Relaxed point defects in Al2Ge2O7 (C2/c)

Each is one defect in a periodic cell, named by the atoms that it adds and removes. Nearby atoms may have rearranged, and its site needn't be the most stable one. Unless it was free, the lattice is the bulk crystal's, which may come from another functional.

One interstitial Ge atom (Al16Ge17O56, charge +4), loosely relaxed in r2SCAN+rVV10:
89
Lattice="-3.7121 0 -9.0862 7.1105 -7.7276 0.0064 -7.1105 -7.7276 -0.0064" pbc="T T T"
Al -5.077 -7.058 -8.952
Al -1.406 -10.952 -8.938
Al 2.231 -7.014 -8.905
O 0.334 -10.664 -8.4
O -3.358 -6.983 -8.436
O -3.211 -14.721 -8.186
O -6.883 -10.797 -8.172
O -6.16 -8.075 -8.076
O -1.999 -9.388 -7.976
O 1.572 -5.48 -7.962
O -2.327 -4.523 -7.995
O -2.366 -11.942 -7.908
O -5.595 -5.518 -7.916
O 1.19 -7.875 -7.731
O -2.042 -1.782 -7.683
Ge -5.95 -9.544 -7.249
Ge 0.913 -9.533 -7.171
Ge -2.514 -13.466 -7.137
Ge -1.178 -3.448 -7.089
O -1.006 -6.791 -6.995
Ge -2.641 -6.234 -7.029
O -4.452 -10.329 -6.883
O -4.618 -2.52 -6.861
O -8.102 -6.504 -6.714
Ge 0.578 -6.156 -6.668
Ge -2.923 -9.562 -6.485
Ge -6.567 -5.699 -6.427
Ge -3.175 -1.782 -6.243
O 0.009 -4.462 -5.981
O -3.164 -7.904 -5.886
O -3.553 -13.237 -5.699
O 0.414 -11.88 -5.684
O -6.817 -9.584 -5.657
O -0.033 -9.334 -5.686
O -3.439 -5.497 -5.645
O -2.168 -3.138 -5.577
O -5.813 -6.905 -5.361
O 4.119 -8.091 -5.335
O -2.366 -10.67 -5.236
O 1.25 -6.864 -5.207
Al -0.633 -10.918 -4.71
Al -4.14 -6.996 -4.671
Al 2.963 -6.999 -4.678
Al 0.294 -3.393 -4.484
Al -3.273 -12.052 -4.358
Al -6.72 -8.224 -4.385
Al 0.421 -8.302 -4.253
Al -2.917 -4.389 -4.31
O -4.897 -11.15 -3.868
O -4.071 -3.2 -3.807
O -1.536 -12.201 -3.655
O -5.001 -8.333 -3.7
O -0.808 -7.277 -3.554
O -1.154 -4.428 -3.628
O 2.108 -8.29 -3.536
O -7.902 -7.297 -3.526
O 3.348 -5.87 -3.353
O -0.147 -9.85 -3.345
O -3.634 -5.904 -3.308
O -0.049 -2.061 -3.296
Ge -0.756 -13.503 -2.699
Ge -4.532 -9.729 -2.727
Ge 2.85 -9.661 -2.647
O -2.807 -9.587 -2.602
Ge -0.71 -5.843 -2.632
O 0.871 -12.969 -2.244
Ge -1.185 -9.745 -1.906
O 4.431 -9.33 -1.916
O 0.905 -5.315 -1.902
Ge 2.637 -6.034 -1.774
Ge -4.638 -5.859 -1.813
Ge -0.986 -1.931 -1.799
O 1.771 -9.934 -1.252
O -1.753 -13.708 -1.217
O -5.394 -9.993 -1.175
O -1.707 -5.889 -1.186
O -0.524 -8.369 -0.979
O -4.61 -7.413 -1.019
O 2.579 -7.491 -0.91
O -3.901 -4.519 -0.873
O 3.055 -4.545 -0.909
O -1.135 -11.094 -0.845
O -0.693 -3.452 -0.81
Al 1.168 -3.936 -0.659
O -0.349 -0.675 -0.74
Al 1.195 -8.389 -0.307
Al -2.361 -12.129 -0.225
Al -2.2 -4.356 -0.174
Al -5.725 -8.383 -0.069

One interstitial Ge atom (Al16Ge17O56, charge +2), loosely relaxed in r2SCAN+rVV10:
89
Lattice="-3.7121 0 -9.0862 7.1105 -7.7276 0.0064 -7.1105 -7.7276 -0.0064" pbc="T T T"
Al -1.552 -3.346 -8.996
Al -1.423 -11.016 -8.937
Al 2.066 -7.109 -8.92
Al -4.909 -7.177 -8.822
O -2.641 -12.068 -8.312
O -6.966 -10.917 -8.271
O -2.587 -4.532 -8.273
O -3.353 -14.795 -8.203
O 0.202 -11.015 -8.114
O 0.989 -8.215 -8.135
O -3.288 -7.2 -8.051
O -2.427 -1.956 -8.064
O 1.475 -5.569 -7.951
O -1.949 -9.485 -7.905
O -5.94 -8.367 -7.915
O -5.559 -5.641 -7.87
Ge -7.76 -7.933 -7.552
Ge -2.666 -13.42 -7.288
Ge 0.883 -9.649 -7.198
Ge -2.568 -5.842 -7.17
Ge -6.031 -10.08 -7.029
O -4.375 -10.497 -6.87
O -8.014 -6.099 -6.843
O -4.723 -2.695 -6.71
O -1.003 -6.376 -6.586
Ge -2.871 -9.685 -6.4
Ge 0.601 -5.707 -6.417
Ge -3.144 -2.03 -6.43
Ge -6.336 -5.586 -6.273
O -7.099 -9.37 -5.755
O 0.58 -4.055 -5.757
O -3.488 -13.334 -5.736
O -0.022 -9.402 -5.689
O -3.562 -5.635 -5.694
O 4.104 -8.232 -5.613
O -2.119 -11.029 -5.517
O -2.259 -3.261 -5.502
O -3.02 -8.314 -5.383
O -5.79 -7.038 -5.413
O 1.321 -6.937 -5.376
O 0.72 -11.982 -5.229
Al 3.029 -7.14 -4.751
Al -0.538 -10.942 -4.653
Al -4.108 -7.166 -4.686
Al -0.628 -3.235 -4.729
Al -3.096 -12.191 -4.369
Al -6.717 -8.276 -4.307
Al 0.385 -8.261 -4.343
Al -3.142 -4.506 -4.331
O -4.253 -11.039 -3.775
O 2.081 -8.372 -3.687
O -7.919 -7.181 -3.727
O -1.44 -4.536 -3.679
O -1.469 -12.175 -3.566
O -5.072 -8.333 -3.56
O -4.238 -3.407 -3.588
O -0.776 -7.265 -3.545
O 3.402 -5.988 -3.403
O -0.247 -2.089 -3.404
O -0.167 -9.799 -3.329
O -3.695 -6.033 -3.326
Ge -0.745 -13.535 -2.679
Ge -4.269 -9.689 -2.711
Ge 2.798 -9.667 -2.702
Ge -0.723 -5.809 -2.641
O 0.883 -5.143 -2.393
O 4.363 -8.968 -2.311
O 0.868 -13.034 -2.202
O -2.73 -9.029 -2.179
Ge 2.435 -5.823 -1.914
Ge -1.198 -1.927 -1.898
Ge -1.118 -9.655 -1.837
Ge -4.634 -5.867 -1.82
O -1.717 -13.71 -1.198
O -5.272 -9.871 -1.248
O 1.911 -9.849 -1.174
O -1.585 -5.995 -1.088
O 3.168 -4.465 -1.029
O -0.44 -0.578 -1.014
O -1.109 -11.103 -0.911
O -0.355 -8.384 -0.855
O 2.41 -7.209 -0.9
O -3.88 -4.55 -0.903
O -1.15 -3.352 -0.936
O -4.634 -7.277 -0.763
Al -2.301 -12.177 -0.278
Al -5.943 -8.398 -0.294
Al 1.333 -8.35 -0.168
Al -2.222 -4.473 -0.154

One interstitial Ge atom (Al16Ge17O56, charge +3, atomic moments summing to 0.9 μB), loosely relaxed in r2SCAN+rVV10:
89
Lattice="-3.7121 0 -9.0862 7.1105 -7.7276 0.0064 -7.1105 -7.7276 -0.0064" pbc="T T T"
Al -1.491 -3.339 -9.004
Al -1.426 -11.009 -8.928
Al 2.038 -7.116 -8.929
Al -4.926 -7.176 -8.839
O -2.598 -12.093 -8.27
O -6.923 -10.931 -8.295
O -3.374 -14.824 -8.217
O -2.609 -4.37 -8.177
O 0.206 -11.006 -8.123
O 0.927 -8.177 -8.141
O -3.296 -7.132 -8.075
O -6.003 -8.392 -7.965
O -2.141 -1.776 -7.96
O -1.951 -9.472 -7.897
O -5.593 -5.659 -7.879
O 1.498 -5.555 -7.948
Ge -7.727 -7.992 -7.557
Ge -2.686 -13.464 -7.286
Ge 0.886 -9.63 -7.227
Ge -2.601 -5.771 -7.173
Ge -6.044 -10.171 -6.975
O -4.365 -10.459 -6.889
O -4.645 -2.64 -6.918
O -8.031 -6.256 -6.82
O -1.027 -6.294 -6.597
Ge -2.854 -9.678 -6.385
Ge 0.598 -5.692 -6.433
Ge -3.122 -1.997 -6.414
Ge -6.337 -5.63 -6.274
O -7.18 -9.29 -5.849
O 0.569 -4.001 -5.774
O -3.491 -13.327 -5.735
O 0.033 -9.413 -5.687
O -3.583 -5.628 -5.679
O 4.095 -8.197 -5.616
O -2.103 -11.022 -5.504
O -2.293 -3.244 -5.474
O -3.003 -8.313 -5.364
O -5.768 -7.07 -5.419
O 1.3 -6.897 -5.36
O 0.721 -11.987 -5.29
Al -0.513 -10.945 -4.655
Al -4.095 -7.175 -4.667
Al 3.014 -7.123 -4.739
Al -0.674 -3.257 -4.713
Al -3.072 -12.189 -4.366
Al -6.72 -8.273 -4.318
Al 0.375 -8.252 -4.34
Al -3.181 -4.511 -4.305
O -4.256 -11.048 -3.786
O -7.925 -7.181 -3.754
O 2.071 -8.361 -3.69
O -1.465 -4.541 -3.674
O -1.434 -12.187 -3.569
O -4.306 -3.417 -3.598
O -5.081 -8.34 -3.535
O -0.801 -7.272 -3.543
O 3.414 -5.979 -3.4
O -0.236 -2.093 -3.443
O -0.17 -9.793 -3.331
O -3.698 -6.054 -3.293
Ge -0.747 -13.56 -2.674
Ge -4.279 -9.712 -2.706
Ge 2.773 -9.672 -2.71
Ge -0.731 -5.816 -2.644
O 4.365 -8.996 -2.385
O 0.873 -5.142 -2.402
O 0.868 -13.186 -2.1
O -2.748 -9.07 -2.131
Ge 2.429 -5.823 -1.928
Ge -1.207 -1.945 -1.933
Ge -1.114 -9.67 -1.829
Ge -4.597 -5.911 -1.762
O -1.741 -13.729 -1.209
O -5.304 -9.878 -1.235
O 1.915 -9.84 -1.166
O -1.599 -5.993 -1.094
O 3.167 -4.47 -1.031
O -1.146 -3.358 -0.96
O -0.463 -0.603 -1.019
O -1.068 -11.138 -0.935
O 2.408 -7.201 -0.907
O -3.879 -4.552 -0.896
O -0.364 -8.396 -0.835
O -4.57 -7.305 -0.623
Al -2.28 -12.187 -0.301
Al -5.964 -8.386 -0.332
Al 1.334 -8.334 -0.16
Al -2.22 -4.462 -0.153

O in place of one Al atom (Al15Ge16O57, charge +1), loosely relaxed in r2SCAN+rVV10:
88
Lattice="-3.7121 0 -9.0862 7.1105 -7.7276 0.0064 -7.1105 -7.7276 -0.0064" pbc="T T T"
Al -1.364 -3.274 -8.982
Al -1.463 -10.99 -8.911
Al -5.041 -7.119 -8.933
Al 2.117 -7.141 -8.897
O 0.944 -8.302 -8.358
O -2.594 -12.134 -8.277
O -6.139 -8.245 -8.195
O -3.347 -7.01 -8.245
O -3.36 -14.887 -8.083
O -6.893 -10.987 -8.124
O 0.181 -10.977 -8.133
O -2.081 -9.461 -7.932
O -5.666 -5.622 -7.931
O 1.555 -5.611 -7.908
O -2.607 -4.232 -7.937
O -2.056 -1.799 -7.941
Ge -2.643 -13.497 -7.233
Ge -6.134 -9.656 -7.212
Ge 0.874 -9.601 -7.243
Ge -2.584 -5.906 -7.126
O -0.932 -6.358 -6.982
Ge -3.036 -2.776 -6.869
O -4.562 -10.288 -6.768
O -8.205 -6.448 -6.718
O -4.657 -2.347 -6.574
Ge -2.981 -9.611 -6.406
Ge -6.597 -5.793 -6.411
Ge 0.661 -5.817 -6.383
O -3.61 -13.174 -5.782
O -7.071 -9.498 -5.701
O -0.062 -9.463 -5.745
O 1.293 -7.309 -5.687
O -3.529 -5.529 -5.68
O -3.008 -8.063 -5.626
O 0.561 -12.071 -5.485
O -5.796 -7.082 -5.479
O -2.252 -10.89 -5.426
O 0.534 -4.444 -5.361
O -2.252 -3.194 -5.374
O 4.114 -8.036 -5.098
O 3.234 -7.319 -4.751
Al -0.564 -10.982 -4.735
Al -4.148 -7.1 -4.716
Al -0.542 -3.267 -4.68
Al -3.154 -12.186 -4.355
Al -6.702 -8.327 -4.362
Al 0.417 -8.295 -4.414
Al -3.154 -4.449 -4.239
O -0.725 -7.144 -3.766
O -7.879 -7.24 -3.69
O -1.464 -12.193 -3.641
O -4.304 -11.119 -3.606
O -5.025 -8.352 -3.648
O -4.353 -3.362 -3.637
O 1.973 -8.315 -3.487
O -1.495 -4.428 -3.516
O -0.173 -9.814 -3.394
O -3.75 -5.987 -3.347
O 3.591 -5.917 -3.255
O -0.156 -2.116 -3.336
Ge -0.772 -13.54 -2.709
Ge -4.258 -9.656 -2.712
Ge 2.8 -9.666 -2.665
Ge -0.7 -5.802 -2.689
O -2.675 -8.975 -2.374
O 0.833 -12.935 -2.312
O 4.426 -9.088 -2.334
O 0.882 -5.202 -2.216
Ge -1.116 -9.642 -1.896
Ge 2.477 -5.872 -1.887
Ge -4.698 -5.788 -1.842
Ge -1.103 -1.935 -1.831
O -1.636 -13.699 -1.161
O 1.868 -9.85 -1.165
O -5.156 -9.814 -1.185
O -1.655 -5.948 -1.186
O -0.372 -8.32 -0.961
O -3.911 -4.446 -0.976
O -0.32 -0.587 -0.969
O -1.184 -11.048 -0.913
O 2.484 -7.275 -0.901
O -4.661 -7.184 -0.832
O 3.158 -4.569 -0.841
O -1.073 -3.294 -0.752
Al -2.241 -12.205 -0.176
Al -5.807 -8.303 -0.171
Al 1.291 -8.318 -0.22
Al -2.277 -4.442 -0.195

O in place of one Al atom (Al15Ge16O57, charge -1, atomic moments summing to 1.7 μB), loosely relaxed in r2SCAN+rVV10:
88
Lattice="-3.7121 0 -9.0862 7.1105 -7.7276 0.0064 -7.1105 -7.7276 -0.0064" pbc="T T T"
Al -1.397 -3.256 -8.997
Al -1.441 -10.96 -8.888
Al -5.044 -7.108 -8.898
Al 2.11 -7.121 -8.891
O 0.982 -8.338 -8.376
O -2.589 -12.116 -8.343
O -6.171 -8.218 -8.174
O -3.364 -6.98 -8.197
O -3.356 -14.833 -8.123
O -6.926 -10.973 -8.12
O 0.19 -10.963 -8.1
O -2.012 -1.736 -7.971
O -2.058 -9.423 -7.893
O -5.669 -5.602 -7.906
O 1.507 -5.618 -7.918
O -2.652 -4.122 -7.949
Ge -2.702 -13.421 -7.217
Ge -6.138 -9.654 -7.222
Ge 0.889 -9.574 -7.192
Ge -2.604 -5.768 -7.172
O -4.548 -10.278 -6.866
O -0.974 -6.244 -6.947
O -8.226 -6.368 -6.759
Ge -2.973 -2.597 -6.791
O -4.662 -2.485 -6.621
Ge -2.981 -9.641 -6.382
Ge -6.617 -5.778 -6.393
Ge 0.681 -5.856 -6.346
O -3.701 -13.085 -5.855
O -7.036 -9.528 -5.686
O -0.04 -9.505 -5.696
O 1.235 -7.359 -5.715
O -3.542 -5.56 -5.678
O -2.229 -10.944 -5.478
O -3.043 -8.167 -5.49
O -5.813 -7.105 -5.503
O -2.59 -0.811 -5.512
O 0.58 -12.105 -5.394
O -2.168 -3.335 -5.431
O 0.594 -4.47 -5.317
O 3.646 -7.761 -5.096
Al -0.589 -10.998 -4.716
Al -4.168 -7.094 -4.721
Al -0.503 -3.315 -4.659
Al -3.225 -12.259 -4.369
Al -6.714 -8.331 -4.353
Al 0.453 -8.28 -4.381
Al -3.146 -4.457 -4.25
O -4.292 -11.022 -3.706
O -7.857 -7.229 -3.679
O -0.756 -7.171 -3.727
O -1.505 -12.198 -3.647
O -5.063 -8.303 -3.601
O -4.273 -3.302 -3.64
O -1.49 -4.454 -3.499
O -0.247 -9.832 -3.376
O 1.89 -8.283 -3.371
O -3.787 -5.959 -3.352
O 3.538 -5.906 -3.272
O -0.187 -2.117 -3.336
Ge -0.812 -13.527 -2.714
Ge -4.26 -9.627 -2.72
Ge 2.767 -9.591 -2.67
Ge -0.696 -5.823 -2.663
O 0.798 -12.906 -2.295
O 4.405 -9.046 -2.284
O -2.707 -8.94 -2.272
O 0.867 -5.214 -2.16
Ge -1.135 -9.637 -1.868
Ge 2.495 -5.892 -1.92
Ge -4.723 -5.742 -1.84
Ge -1.133 -1.916 -1.826
O -1.657 -13.698 -1.158
O -5.186 -9.801 -1.206
O -1.662 -5.953 -1.158
O 1.888 -9.839 -1.127
O -3.896 -4.425 -0.975
O -0.323 -0.576 -0.975
O -1.229 -11.052 -0.898
O -0.38 -8.335 -0.901
O -4.658 -7.158 -0.859
O 2.485 -7.214 -0.806
O 3.122 -4.547 -0.844
O -1.086 -3.297 -0.776
Al -2.296 -12.211 -0.175
Al -5.811 -8.257 -0.191
Al 1.302 -8.301 -0.192
Al -2.276 -4.425 -0.172

O in place of one Al atom (Al15Ge16O57, charge -3), loosely relaxed in r2SCAN+rVV10:
88
Lattice="-3.7121 0 -9.0862 7.1105 -7.7276 0.0064 -7.1105 -7.7276 -0.0064" pbc="T T T"
Al -1.373 -10.933 -8.97
Al -1.501 -3.336 -8.989
Al -5.025 -7.152 -8.891
Al 2.13 -7.111 -8.871
O -2.482 -12.124 -8.347
O 1.006 -8.267 -8.256
O -6.969 -10.986 -8.176
O -6.205 -8.234 -8.195
O -2.695 -4.335 -8.199
O -3.329 -14.817 -8.124
O 0.258 -10.935 -8.137
O -3.403 -7.129 -8.113
O -2.044 -1.762 -7.963
O -2.042 -9.463 -7.937
O -5.66 -5.623 -7.927
O 1.458 -5.609 -7.929
Ge -6.17 -9.69 -7.265
Ge -2.658 -13.422 -7.207
Ge 0.979 -9.592 -7.173
Ge -2.616 -5.781 -7.249
O -4.555 -10.291 -6.941
O -8.185 -6.375 -6.755
O -1.035 -6.32 -6.797
O -4.543 -2.532 -6.792
Ge -2.982 -9.672 -6.438
Ge -6.579 -5.776 -6.404
Ge 0.626 -5.833 -6.352
Ge -2.92 -2.012 -6.437
O -3.67 -13.108 -5.852
O -7.059 -9.505 -5.728
O 0.069 -9.477 -5.663
O -3.553 -5.61 -5.716
O 1.233 -7.233 -5.578
O -2.184 -3.377 -5.561
O -2.178 -10.957 -5.537
O -3.063 -8.261 -5.453
O -5.809 -7.109 -5.505
O 0.616 -12.079 -5.434
O 0.583 -4.371 -5.424
O -2.577 -0.72 -5.282
Al -0.553 -10.971 -4.746
Al -4.151 -7.115 -4.745
Al -0.572 -3.309 -4.722
O 3.261 -8.4 -4.501
Al -3.194 -12.297 -4.37
Al -6.727 -8.333 -4.376
Al 0.448 -8.193 -4.31
Al -3.19 -4.43 -4.346
O -4.252 -11.022 -3.775
O -1.466 -12.185 -3.682
O -0.891 -7.204 -3.715
O -5.074 -8.344 -3.623
O -7.783 -7.216 -3.613
O -1.523 -4.477 -3.58
O -4.196 -3.243 -3.58
O -0.227 -9.828 -3.383
O -3.833 -5.939 -3.392
O -0.248 -2.11 -3.389
O 3.648 -5.915 -3.224
O 1.627 -8.01 -2.961
Ge 2.882 -9.338 -2.87
Ge -0.809 -13.499 -2.699
Ge -4.278 -9.668 -2.727
Ge -0.724 -5.816 -2.709
O 0.885 -5.215 -2.356
O 0.798 -12.845 -2.282
O -2.722 -8.989 -2.271
O 4.411 -8.916 -2.045
Ge 2.456 -5.989 -1.984
Ge -1.138 -9.668 -1.882
Ge -4.728 -5.72 -1.858
Ge -1.132 -1.89 -1.841
O -5.205 -9.824 -1.209
O 2.017 -9.785 -1.209
O -1.6 -5.971 -1.153
O -1.624 -13.702 -1.142
O -3.845 -4.465 -0.968
O 3.111 -4.522 -0.969
O -1.241 -11.099 -0.933
O -0.395 -8.394 -0.887
O -4.685 -7.168 -0.918
O -1.067 -3.345 -0.907
O -0.31 -0.602 -0.925
O 2.424 -7.05 -0.607
Al 1.324 -8.34 -0.255
Al -2.366 -12.229 -0.221
Al -5.787 -8.286 -0.187
Al -2.217 -4.432 -0.189

O in place of one Al atom (Al15Ge16O57, charge -5), loosely relaxed in r2SCAN+rVV10:
88
Lattice="-3.7121 0 -9.0862 7.1105 -7.7276 0.0064 -7.1105 -7.7276 -0.0064" pbc="T T T"
Al -1.378 -10.899 -9.049
Al -5.047 -7.167 -8.938
Al -1.531 -3.236 -8.901
Al 2.066 -7.148 -8.837
O -2.522 -12.02 -8.359
O -2.608 -4.45 -8.301
O -3.359 -14.698 -8.221
O -6.952 -10.97 -8.167
O 0.205 -10.979 -8.191
O -6.214 -8.246 -8.222
O -3.42 -7.131 -8.179
O 0.958 -8.253 -8.118
O -2.012 -9.411 -7.97
O -5.705 -5.664 -7.976
O -2.018 -1.724 -7.955
O 1.374 -5.614 -7.9
Ge -2.703 -13.345 -7.261
Ge -6.154 -9.681 -7.256
Ge -2.639 -5.801 -7.258
Ge 1.084 -9.729 -7.219
O -4.511 -10.288 -7.076
O -4.527 -2.854 -7.081
O -8.246 -6.33 -6.809
O -1.1 -6.439 -6.75
Ge -2.974 -9.64 -6.494
Ge -6.625 -5.772 -6.456
Ge 0.539 -5.861 -6.319
Ge -3.14 -1.675 -6.307
O -3.661 -13.062 -5.863
O -3.655 -5.63 -5.784
O -6.903 -9.578 -5.679
O 0.18 -9.502 -5.684
O -2.282 -3.339 -5.661
O -2.162 -10.904 -5.565
O 0.592 -12.096 -5.461
O -3.154 -8.234 -5.513
O 1.295 -7.163 -5.511
O -5.946 -7.12 -5.537
O 0.415 -4.409 -5.39
Al -0.535 -10.944 -4.786
Al -4.288 -7.122 -4.79
Al -0.719 -3.226 -4.769
O -1.719 -1.027 -4.674
Al -3.279 -4.353 -4.495
Al -3.188 -12.258 -4.384
Al -6.955 -8.337 -4.335
Al 0.501 -8.216 -4.333
O 4.213 -8.225 -3.949
O -4.234 -10.986 -3.81
O -4.281 -3.127 -3.763
O -1.454 -12.187 -3.734
O -5.139 -8.351 -3.698
O -0.836 -7.215 -3.711
O -1.652 -4.46 -3.596
O -3.991 -5.877 -3.485
O -0.289 -9.803 -3.419
O -0.095 -2.241 -3.276
O -7.401 -7.097 -3.225
O 3.602 -5.814 -3.206
O 1.795 -8.098 -3.138
Ge 3.051 -9.333 -2.872
Ge -4.369 -9.636 -2.765
Ge -0.785 -5.777 -2.756
Ge -0.763 -13.328 -2.572
O 0.836 -5.211 -2.399
O -2.793 -8.966 -2.285
O 0.787 -12.565 -2.134
Ge 2.431 -5.85 -1.955
Ge -1.211 -9.653 -1.931
Ge -4.798 -5.685 -1.908
O 4.389 -9.512 -1.679
Ge -1.005 -2.082 -1.749
O 1.946 -9.771 -1.264
O -5.243 -9.814 -1.227
O -1.676 -6.036 -1.217
O -1.676 -13.694 -1.096
O -1.322 -11.138 -1.049
O -4.783 -7.158 -1.007
O -3.858 -4.474 -1.02
O -0.423 -8.417 -0.925
O 3.085 -4.449 -0.95
O -0.9 -3.575 -0.881
O -0.379 -0.716 -0.792
O 2.422 -7.066 -0.711
Al 1.31 -8.337 -0.309
Al -2.411 -12.215 -0.186
Al -5.812 -8.286 -0.157
Al -2.237 -4.455 -0.216

O in place of one Al atom (Al15Ge16O57, charge +2, atomic moments summing to 0.9 μB), loosely relaxed in r2SCAN+rVV10:
88
Lattice="-3.7121 0 -9.0862 7.1105 -7.7276 0.0064 -7.1105 -7.7276 -0.0064" pbc="T T T"
Al -1.369 -3.274 -8.997
Al -1.481 -10.988 -8.937
Al -5.06 -7.129 -8.943
Al 2.136 -7.116 -8.872
O -2.592 -12.141 -8.285
O 0.195 -10.935 -8.199
O -6.16 -8.245 -8.195
O -3.367 -7.014 -8.25
O -3.353 -14.891 -8.077
O -6.898 -10.998 -8.14
O 0.945 -8.166 -8.084
O -2.62 -4.218 -7.952
O -2.08 -9.467 -7.936
O -5.675 -5.615 -7.947
O 1.564 -5.589 -7.912
O -2.026 -1.785 -7.945
Ge -2.624 -13.505 -7.245
Ge -6.138 -9.665 -7.225
Ge 0.882 -9.663 -7.197
Ge -2.618 -5.881 -7.143
O -0.965 -6.341 -7.02
Ge -3.019 -2.769 -6.886
O -4.563 -10.308 -6.79
O -8.198 -6.466 -6.714
O -4.626 -2.286 -6.546
Ge -2.991 -9.617 -6.416
Ge -6.59 -5.798 -6.423
Ge 0.604 -5.777 -6.433
O -3.584 -13.219 -5.77
O 1.253 -7.298 -5.75
O -7.048 -9.512 -5.698
O -0.054 -9.475 -5.726
O -3.546 -5.523 -5.687
O -3.013 -8.087 -5.599
O 0.553 -12.042 -5.546
O -2.246 -10.909 -5.455
O -5.803 -7.078 -5.473
O -2.243 -3.19 -5.368
O 0.559 -4.457 -5.343
O 4.376 -7.995 -4.892
Al -0.57 -10.996 -4.731
O 3.438 -7.306 -4.7
Al -4.149 -7.101 -4.721
Al -0.538 -3.273 -4.684
Al -3.153 -12.166 -4.382
Al -6.697 -8.33 -4.37
Al 0.415 -8.329 -4.395
Al -3.155 -4.447 -4.243
O -0.687 -7.122 -3.805
O -1.472 -12.208 -3.652
O -7.885 -7.25 -3.673
O -4.353 -3.35 -3.658
O -4.3 -11.119 -3.604
O -5.041 -8.344 -3.639
O 1.976 -8.282 -3.508
O -1.489 -4.429 -3.518
O -0.204 -9.816 -3.394
O -3.746 -5.983 -3.354
O 3.606 -5.904 -3.256
O -0.176 -2.11 -3.343
Ge -0.776 -13.531 -2.7
Ge 2.764 -9.657 -2.681
Ge -4.269 -9.645 -2.712
Ge -0.706 -5.803 -2.697
O -2.693 -8.959 -2.353
O 0.834 -12.932 -2.341
O 4.391 -9.087 -2.273
O 0.88 -5.206 -2.223
Ge -1.136 -9.646 -1.888
Ge 2.457 -5.905 -1.887
Ge -4.702 -5.796 -1.856
Ge -1.122 -1.961 -1.842
O -1.63 -13.712 -1.155
O 1.828 -9.856 -1.184
O -5.186 -9.824 -1.197
O -1.669 -5.965 -1.206
O -0.388 -8.318 -0.97
O -3.922 -4.451 -0.988
O -1.179 -11.068 -0.933
O 2.494 -7.308 -0.896
O 3.155 -4.591 -0.861
O -0.385 -0.635 -0.897
O -4.687 -7.184 -0.841
O -1.069 -3.315 -0.76
Al -2.245 -12.204 -0.19
Al -5.818 -8.311 -0.176
Al 1.267 -8.329 -0.217
Al -2.28 -4.457 -0.229

O in place of one Al atom (Al15Ge16O57, charge -2, atomic moments summing to 0.9 μB), loosely relaxed in r2SCAN+rVV10:
88
Lattice="-3.7121 0 -9.0862 7.1105 -7.7276 0.0064 -7.1105 -7.7276 -0.0064" pbc="T T T"
Al -1.443 -3.287 -8.981
Al -1.431 -10.974 -8.873
Al -5.014 -7.116 -8.891
Al 2.11 -7.124 -8.888
O -2.577 -12.132 -8.323
O 0.997 -8.325 -8.317
O -3.34 -14.821 -8.18
O -6.925 -10.968 -8.152
O -6.164 -8.213 -8.182
O 0.209 -10.971 -8.098
O -3.367 -7.045 -8.139
O -2.617 -4.207 -8.033
O -1.995 -1.74 -8.017
O -2.052 -9.443 -7.881
O -5.631 -5.598 -7.915
O 1.476 -5.633 -7.918
Ge -2.68 -13.458 -7.205
Ge -6.143 -9.661 -7.247
Ge 0.942 -9.606 -7.179
Ge -2.576 -5.748 -7.209
O -4.551 -10.284 -6.881
O -8.163 -6.344 -6.826
O -0.994 -6.348 -6.839
O -4.594 -2.57 -6.765
Ge -2.931 -2.141 -6.583
Ge -2.983 -9.664 -6.378
Ge -6.573 -5.762 -6.403
Ge 0.663 -5.88 -6.336
O -3.673 -13.143 -5.839
O -2.677 -0.53 -5.768
O -7.04 -9.51 -5.71
O 0.028 -9.507 -5.673
O -3.512 -5.576 -5.688
O 1.281 -7.318 -5.616
O -2.197 -10.973 -5.512
O -5.792 -7.098 -5.508
O 0.612 -12.098 -5.391
O -3.043 -8.228 -5.428
O 0.566 -4.44 -5.377
O -2.199 -3.256 -5.437
Al -0.575 -11 -4.723
O 3.577 -8.215 -4.72
Al -4.143 -7.087 -4.729
Al -0.533 -3.305 -4.694
Al -3.213 -12.296 -4.371
Al -6.705 -8.322 -4.374
Al 0.435 -8.251 -4.345
Al -3.181 -4.414 -4.302
O -4.266 -11.012 -3.768
O -1.491 -12.203 -3.661
O -7.843 -7.229 -3.682
O -0.831 -7.181 -3.733
O -5.064 -8.306 -3.604
O -4.288 -3.247 -3.633
O -1.514 -4.454 -3.542
O -0.272 -9.835 -3.378
O -3.815 -5.92 -3.37
O -0.211 -2.109 -3.37
O 3.582 -5.901 -3.227
O 1.732 -8.181 -3.14
Ge -0.827 -13.534 -2.713
Ge -4.27 -9.649 -2.734
Ge 2.75 -9.515 -2.683
Ge -0.721 -5.817 -2.691
O 0.783 -12.903 -2.29
O 4.384 -8.984 -2.25
O -2.724 -8.973 -2.237
O 0.869 -5.228 -2.246
Ge -1.14 -9.652 -1.857
Ge 2.484 -5.91 -1.919
Ge -1.153 -1.906 -1.861
Ge -4.735 -5.74 -1.848
O -1.654 -13.705 -1.152
O -5.219 -9.835 -1.237
O -1.642 -5.961 -1.16
O 1.936 -9.831 -1.103
O -3.896 -4.45 -0.957
O -0.341 -0.59 -0.984
O -1.209 -11.079 -0.901
O -0.374 -8.356 -0.892
O -4.662 -7.186 -0.915
O 3.129 -4.521 -0.894
O -1.121 -3.312 -0.858
O 2.473 -7.141 -0.698
Al -2.315 -12.215 -0.183
Al -5.811 -8.281 -0.236
Al 1.313 -8.31 -0.177
Al -2.263 -4.433 -0.178
